Relaxed structures: C2/m BiSe2(10-1) on F-43m GaAs(111)A

2 cells of BiSe2(10-1) on 8 of GaAs(111)A, with [010] along [10-1]; the film is strained by +2.9% and −4.0% in the plane and +0.7% along its normal. The learned potential PET-MAD placed the film on the substrate, for up to three pairs of terminations. DFT then relaxed up to 6 Å on each side of the interface, with the rest of the substrate held and the rest of the film rigid, and the same atoms of each slab alone.

The interface (56 As, 32 Bi, 56 Ga and 64 Se atoms), relaxed in r2SCAN+rVV10:
208
Lattice="7.9899 0 0 0 13.8389 0 0 0 60.48" pbc="T T F"
As 4.051 2.331 6.818
As 7.944 2.33 6.82
As 5.997 5.704 6.815
As 3.949 9.249 6.82
As 0.056 9.25 6.818
As 2.002 12.624 6.815
Ga 0.418 0.232 7.916
Ga 3.59 0.231 7.913
Ga 2.004 2.982 7.913
Ga 5.997 3.459 7.895
Ga 4.413 7.151 7.916
Ga 7.585 7.151 7.913
Ga 5.999 9.901 7.913
Ga 2.002 10.379 7.895
As 2 3.481 10.323
As 5.994 3.458 10.348
As 0.018 6.909 10.326
As 3.98 6.908 10.326
As 1.999 10.378 10.348
As 5.995 10.4 10.323
As 4.013 13.829 10.326
As 7.974 13.827 10.326
Ga 5.993 1.17 11.147
Ga 4.011 4.605 11.147
Ga 7.975 4.605 11.147
Ga 1.998 8.089 11.147
Ga 0.016 11.524 11.147
Ga 3.98 11.525 11.147
Ga 1.998 1.155 11.15
Ga 5.993 8.075 11.15
As 1.998 1.153 13.604
As 5.992 1.153 13.604
As 0 4.613 13.604
As 3.995 4.613 13.604
As 1.998 8.073 13.604
As 5.992 8.073 13.604
As 0 11.532 13.604
As 3.995 11.532 13.604
Ga 0 2.307 14.42
Ga 3.995 2.307 14.42
Ga 1.998 5.766 14.42
Ga 5.992 5.766 14.42
Ga 0 9.226 14.42
Ga 3.995 9.226 14.42
Ga 1.998 12.686 14.42
Ga 5.992 12.686 14.42
As 0 2.307 16.866
As 3.995 2.307 16.866
As 1.998 5.766 16.866
As 5.992 5.766 16.866
As 0 9.226 16.866
As 3.995 9.226 16.866
As 1.998 12.686 16.866
As 5.992 12.686 16.866
Ga 0 0 17.682
Ga 3.995 0 17.682
Ga 1.998 3.46 17.682
Ga 5.992 3.46 17.682
Ga 0 6.919 17.682
Ga 3.995 6.919 17.682
Ga 1.998 10.379 17.682
Ga 5.992 10.379 17.682
As 0 0 20.128
As 3.995 0 20.128
As 1.998 3.46 20.128
As 5.992 3.46 20.128
As 0 6.919 20.128
As 3.995 6.919 20.128
As 1.998 10.379 20.128
As 5.992 10.379 20.128
Ga 1.998 1.153 20.943
Ga 5.992 1.153 20.943
Ga 0 4.613 20.943
Ga 3.995 4.613 20.943
Ga 1.998 8.073 20.943
Ga 5.992 8.073 20.943
Ga 0 11.532 20.943
Ga 3.995 11.532 20.943
As 1.998 1.153 23.39
As 5.992 1.153 23.39
As 0 4.613 23.39
As 3.995 4.613 23.39
As 1.998 8.073 23.39
As 5.992 8.073 23.39
As 0 11.532 23.39
As 3.995 11.532 23.39
Ga 7.989 2.307 24.133
Ga 5.996 12.675 24.142
Ga 1.998 5.757 24.161
Ga 3.995 9.236 24.167
Ga 7.985 9.228 24.204
Ga 3.995 2.307 24.252
Ga 6.004 5.771 24.303
Ga 1.995 12.692 24.264
As 7.924 2.34 26.537
As 5.995 12.572 26.549
As 2.053 5.71 26.585
As 3.991 9.281 26.575
As 4.022 2.302 26.75
As 0.052 9.252 26.651
As 6.056 5.797 26.84
As 1.975 12.699 26.772
Ga 7.88 0.048 27.317
Ga 1.939 3.418 27.402
Ga 3.967 6.979 27.383
Ga 4.074 13.78 27.426
Ga 0.183 6.966 27.485
Ga 6.013 3.451 27.646
Ga 6.018 10.302 27.577
Ga 2.044 10.388 27.656
As 7.023 0.429 29.689
Se 1.373 2.957 29.716
As 3.467 7.496 29.723
Se 1.015 7.215 29.872
Se 4.702 13.41 29.853
Bi 4.58 10.519 30.035
Bi 0.578 10.193 30.131
Bi 6.584 3.179 30.374
Se 4.375 5.541 30.657
Se 0.306 12.965 31.154
Se 3.968 2.282 31.741
Bi 2.172 4.322 32.027
Se 2.256 10.437 32.277
Se 6.292 10.457 32.276
Se 6.135 8.244 33.097
Se 2.167 8.254 33.17
Se 0.552 2.346 33.593
Bi 2.233 0.187 33.981
Se 4.513 2.054 34.036
Bi 6.301 13.522 34.1
Se 4.192 5.55 34.34
Se 0.175 5.618 34.333
Se 0.409 11.84 34.946
Se 4.328 11.771 34.959
Bi 0.206 8.145 35.322
Bi 4.215 8.131 35.296
Bi 2.203 4.487 36.199
Bi 6.198 4.487 36.199
Se 2.2 0.821 36.573
Se 6.195 0.821 36.573
Se 2.202 7.043 37.187
Se 6.197 7.043 37.187
Bi 0.204 12.761 37.513
Bi 4.199 12.761 37.513
Se 2.197 10.533 37.635
Se 6.192 10.533 37.635
Se 0.202 4.401 38.344
Se 4.197 4.401 38.344
Se 0.208 2.222 39.231
Se 4.203 2.222 39.231
Se 2.211 9.913 39.94
Se 6.206 9.913 39.94
Bi 0.209 7.695 40.065
Bi 4.203 7.695 40.065
Se 2.202 13.415 40.391
Se 6.197 13.415 40.391
Se 2.207 5.793 41.009
Se 6.202 5.793 41.009
Bi 2.206 2.135 41.374
Bi 6.201 2.135 41.374
Bi 0.205 12.316 42.246
Bi 4.2 12.316 42.246
Se 0.202 8.65 42.62
Se 4.197 8.65 42.62
Se 0.205 1.033 43.234
Se 4.2 1.033 43.234
Bi 2.201 6.751 43.561
Bi 6.197 6.751 43.561
Se 0.2 4.523 43.682
Se 4.194 4.523 43.682
Se 2.199 12.229 44.391
Se 6.194 12.229 44.391
Se 2.205 10.051 45.279
Se 6.2 10.051 45.279
Se 0.214 3.903 45.988
Se 4.208 3.903 45.988
Bi 2.206 1.685 46.112
Bi 6.201 1.685 46.112
Se 0.205 7.405 46.438
Se 4.2 7.405 46.438
Se 0.209 13.622 47.056
Se 4.204 13.622 47.056
Bi 0.209 9.964 47.421
Bi 4.204 9.964 47.421
Bi 2.203 6.305 48.294
Bi 6.198 6.305 48.294
Se 2.208 2.626 48.66
Se 6.203 2.626 48.66
Se 2.167 8.844 49.26
Se 6.162 8.844 49.26
Bi 0.219 0.691 49.678
Bi 4.214 0.691 49.678
Se 2.227 12.319 49.73
Se 6.222 12.319 49.73
Se 0.233 6.234 50.478
Se 4.227 6.234 50.478
Se 3.854 4.007 51.238
Se 7.849 4.007 51.238
Bi 0.138 9.231 51.989
Bi 4.133 9.231 51.989
Se 2.182 11.496 51.952
Se 6.177 11.496 51.952
Se 2.381 1.205 52.489
Se 6.376 1.205 52.489
Bi 1.898 3.595 53.148
Bi 5.893 3.595 53.148
Se 2.148 8.418 53.684
Se 6.143 8.418 53.684

The strained slab of C2/m BiSe2(10-1) alone (32 Bi and 64 Se atoms), relaxed in r2SCAN+rVV10:
96
Lattice="7.9899 0 0 0 13.8389 0 0 0 38.4" pbc="T T F"
Se 4.488 10.861 6.706
Bi 6.828 9.985 7.611
Se 0.259 12.24 7.826
Se 0.328 6.331 8.193
Se 4.319 6.474 8.228
Bi 3.208 9.315 8.593
Se 4.284 3.121 9.663
Se 1.295 11.152 9.662
Se 0.324 3.119 9.754
Bi 6.345 5.339 9.859
Bi 2.293 5.506 9.91
Se 5.514 10.221 10.035
Se 6.292 8.342 11.241
Se 2.28 8.461 11.342
Se 4.239 2.231 11.863
Bi 6.253 0.076 12.04
Se 0.281 2.226 11.951
Bi 2.237 13.765 12.053
Se 0.231 5.728 12.445
Se 4.299 5.626 12.464
Se 0.253 11.887 12.963
Se 4.27 11.89 12.954
Bi 4.24 8.222 13.308
Bi 0.35 8.273 13.484
Bi 2.281 4.52 14.233
Bi 6.276 4.52 14.233
Se 2.277 0.854 14.606
Se 6.272 0.854 14.606
Se 2.28 7.077 15.22
Se 6.275 7.077 15.22
Bi 0.282 12.794 15.547
Bi 4.277 12.794 15.547
Se 2.275 10.567 15.668
Se 6.27 10.567 15.668
Se 0.28 4.434 16.377
Se 4.275 4.434 16.377
Se 0.285 2.255 17.265
Se 4.28 2.255 17.265
Se 2.289 9.946 17.974
Se 6.284 9.946 17.974
Bi 0.286 7.728 18.099
Bi 4.281 7.728 18.099
Se 2.28 13.448 18.424
Se 6.275 13.448 18.424
Se 2.285 5.827 19.042
Se 6.279 5.827 19.042
Bi 2.284 2.168 19.408
Bi 6.279 2.168 19.408
Bi 0.283 12.349 20.28
Bi 4.278 12.349 20.28
Se 0.28 8.683 20.654
Se 4.275 8.683 20.654
Se 0.282 1.067 21.267
Se 4.277 1.067 21.267
Bi 2.279 6.784 21.594
Bi 6.274 6.784 21.594
Se 0.277 4.557 21.716
Se 4.272 4.557 21.716
Se 2.277 12.263 22.424
Se 6.272 12.263 22.424
Se 2.283 10.084 23.312
Se 6.278 10.084 23.312
Se 0.291 3.936 24.021
Se 4.286 3.936 24.021
Bi 2.284 1.718 24.146
Bi 6.279 1.718 24.146
Se 0.282 7.438 24.472
Se 4.277 7.438 24.472
Se 0.287 13.655 25.09
Se 4.282 13.655 25.09
Bi 0.286 9.997 25.455
Bi 4.281 9.997 25.455
Bi 2.281 6.339 26.327
Bi 6.276 6.339 26.327
Se 2.286 2.659 26.693
Se 6.28 2.659 26.693
Se 2.245 8.877 27.294
Se 6.24 8.877 27.294
Bi 0.296 0.724 27.711
Bi 4.291 0.724 27.711
Se 2.305 12.352 27.764
Se 6.3 12.352 27.764
Se 0.31 6.267 28.512
Se 4.305 6.267 28.512
Se 3.932 4.04 29.272
Se 7.927 4.04 29.272
Bi 0.216 9.264 30.023
Bi 4.211 9.264 30.023
Se 2.26 11.529 29.986
Se 6.254 11.529 29.986
Se 2.458 1.238 30.522
Se 6.453 1.238 30.522
Bi 1.975 3.628 31.182
Bi 5.97 3.628 31.182
Se 2.226 8.451 31.717
Se 6.221 8.451 31.717

The interface (56 As, 32 Bi, 56 Ga and 64 Se atoms), relaxed in r2SCAN+rVV10:
208
Lattice="7.9899 0 0 0 13.8389 0 0 0 60.48" pbc="T T F"
Ga 7.988 0.003 6.843
Ga 3.993 6.923 6.843
As 3.997 2.301 7.708
As 0.002 9.221 7.708
As 7.989 2.205 8.133
As 2.09 5.814 8.129
As 5.909 5.815 8.122
As 3.994 9.125 8.133
As 1.914 12.734 8.122
As 6.084 12.733 8.129
Ga 3.997 0.145 8.79
Ga 2.13 3.381 8.785
Ga 5.86 3.386 8.79
Ga 0.002 7.064 8.79
Ga 1.865 10.306 8.79
Ga 6.125 10.3 8.785
Ga 0.009 -0.001 9.351
Ga 4.004 6.918 9.351
As 1.994 3.462 11.315
As 5.996 3.461 11.319
As 0.001 6.913 11.317
As 2.001 10.381 11.319
As 5.989 10.381 11.315
As 3.996 13.832 11.317
As -0.001 -0.001 11.654
As 3.994 6.918 11.654
Ga 1.998 1.153 12.207
Ga 5.992 1.153 12.207
Ga 0 4.613 12.207
Ga 3.995 4.613 12.207
Ga 1.998 8.073 12.207
Ga 5.992 8.073 12.207
Ga 0 11.532 12.207
Ga 3.995 11.532 12.207
As 1.998 1.153 14.653
As 5.992 1.153 14.653
As 0 4.613 14.653
As 3.995 4.613 14.653
As 1.998 8.073 14.653
As 5.992 8.073 14.653
As 0 11.532 14.653
As 3.995 11.532 14.653
Ga 0 2.307 15.469
Ga 3.995 2.307 15.469
Ga 1.998 5.766 15.469
Ga 5.992 5.766 15.469
Ga 0 9.226 15.469
Ga 3.995 9.226 15.469
Ga 1.998 12.686 15.469
Ga 5.992 12.686 15.469
As 0 2.307 17.915
As 3.995 2.307 17.915
As 1.998 5.766 17.915
As 5.992 5.766 17.915
As 0 9.226 17.915
As 3.995 9.226 17.915
As 1.998 12.686 17.915
As 5.992 12.686 17.915
Ga 0 0 18.731
Ga 3.995 0 18.731
Ga 1.998 3.46 18.731
Ga 5.992 3.46 18.731
Ga 0 6.919 18.731
Ga 3.995 6.919 18.731
Ga 1.998 10.379 18.731
Ga 5.992 10.379 18.731
As 0 0 21.177
As 3.995 0 21.177
As 1.998 3.46 21.177
As 5.992 3.46 21.177
As 0 6.919 21.177
As 3.995 6.919 21.177
As 1.998 10.379 21.177
As 5.992 10.379 21.177
Ga 1.998 1.153 21.993
Ga 5.992 1.153 21.993
Ga 0 4.613 21.993
Ga 3.995 4.613 21.993
Ga 1.998 8.073 21.993
Ga 5.992 8.073 21.993
Ga 0 11.532 21.993
Ga 3.995 11.532 21.993
As 1.993 1.131 24.434
As 6.024 1.117 24.442
As 3.975 4.577 24.419
As 7.975 4.567 24.437
As 2.001 8.101 24.427
As 5.993 8.105 24.428
As 0.001 11.569 24.457
As 4.001 11.56 24.47
Ga 1.98 5.783 25.136
Ga 5.968 5.781 25.119
Ga 4.014 2.248 25.227
Ga 0.008 9.264 25.23
Ga 3.995 9.249 25.256
Ga 0.014 2.26 25.352
Ga 1.999 12.684 25.373
Ga 6 12.672 25.41
As 1.914 5.683 27.586
As 5.895 5.697 27.557
As 4.03 2.225 27.682
As 0.022 9.291 27.703
As 3.998 9.285 27.723
As 0.018 1.947 27.773
As 1.721 12.862 27.832
As 6.259 12.815 27.889
Ga 3.997 13.596 27.983
Ga 7.897 6.913 28.078
Ga 1.919 3.311 28.302
Ga 6.14 3.351 28.28
Ga 2.032 10.545 28.464
Ga 6 10.48 28.52
Bi 3.876 6.897 29.06
Se 2.338 3.917 30.637
Se 6.067 3.946 30.656
Se 6.263 10.137 30.936
Se 2.071 10.608 30.93
Bi 7.243 7.593 30.971
Se 6.301 0.183 31.548
Se 1.846 8.337 31.469
Se 2.173 0.174 31.563
Bi 4.23 2.165 31.999
Bi 0.217 2.808 32.057
Se 4.823 7.775 32.294
Se 0.258 5.594 33.194
Se 4.28 5.657 33.261
Se 2.308 13.219 33.804
Se 6.265 13.212 33.788
Bi 0.293 11.008 33.948
Bi 4.295 10.935 33.95
Se 2.304 2.906 34.377
Se 6.228 2.855 34.391
Se 2.271 9.051 34.908
Se 6.3 9.052 34.934
Bi 6.297 5.483 35.271
Bi 2.258 5.509 35.368
Bi 0.28 1.703 36.169
Bi 4.275 1.703 36.169
Se 0.277 11.876 36.542
Se 4.272 11.876 36.542
Se 0.279 4.259 37.156
Se 4.274 4.259 37.156
Bi 2.276 9.977 37.483
Bi 6.271 9.977 37.483
Se 0.274 7.749 37.604
Se 4.269 7.749 37.604
Se 2.274 1.617 38.313
Se 6.269 1.617 38.313
Se 2.28 13.277 39.201
Se 6.275 13.277 39.201
Se 0.288 7.129 39.91
Se 4.283 7.129 39.91
Bi 2.281 4.91 40.035
Bi 6.276 4.91 40.035
Se 0.28 10.631 40.36
Se 4.274 10.631 40.36
Se 0.284 3.009 40.978
Se 4.279 3.009 40.978
Bi 0.283 13.19 41.344
Bi 4.278 13.19 41.344
Bi 2.278 9.531 42.216
Bi 6.273 9.531 42.216
Se 2.274 5.865 42.59
Se 6.269 5.865 42.59
Se 2.277 12.088 43.204
Se 6.272 12.088 43.204
Bi 0.279 3.966 43.53
Bi 4.274 3.966 43.53
Se 2.272 1.739 43.652
Se 6.267 1.739 43.652
Se 0.277 9.445 44.361
Se 4.271 9.445 44.361
Se 0.282 7.267 45.248
Se 4.277 7.267 45.248
Se 2.286 1.119 45.957
Se 6.281 1.119 45.957
Bi 0.283 12.739 46.082
Bi 4.278 12.739 46.082
Se 2.277 4.621 46.408
Se 6.272 4.621 46.408
Se 2.282 10.838 47.026
Se 6.277 10.838 47.026
Bi 2.281 7.18 47.391
Bi 6.276 7.18 47.391
Bi 0.28 3.521 48.263
Bi 4.275 3.521 48.263
Se 0.285 13.681 48.629
Se 4.28 13.681 48.629
Se 0.245 6.059 49.23
Se 4.239 6.059 49.23
Bi 2.291 11.745 49.647
Bi 6.286 11.745 49.647
Se 0.305 9.535 49.7
Se 4.3 9.535 49.7
Se 2.305 3.45 50.448
Se 6.3 3.45 50.448
Se 1.931 1.223 51.208
Se 5.926 1.223 51.208
Se 0.259 8.711 51.922
Se 4.254 8.711 51.922
Bi 2.21 6.446 51.959
Bi 6.205 6.446 51.959
Se 0.458 12.26 52.458
Se 4.453 12.26 52.458
Bi 3.97 0.811 53.118
Bi 7.965 0.811 53.118
Se 0.225 5.634 53.654
Se 4.22 5.634 53.654
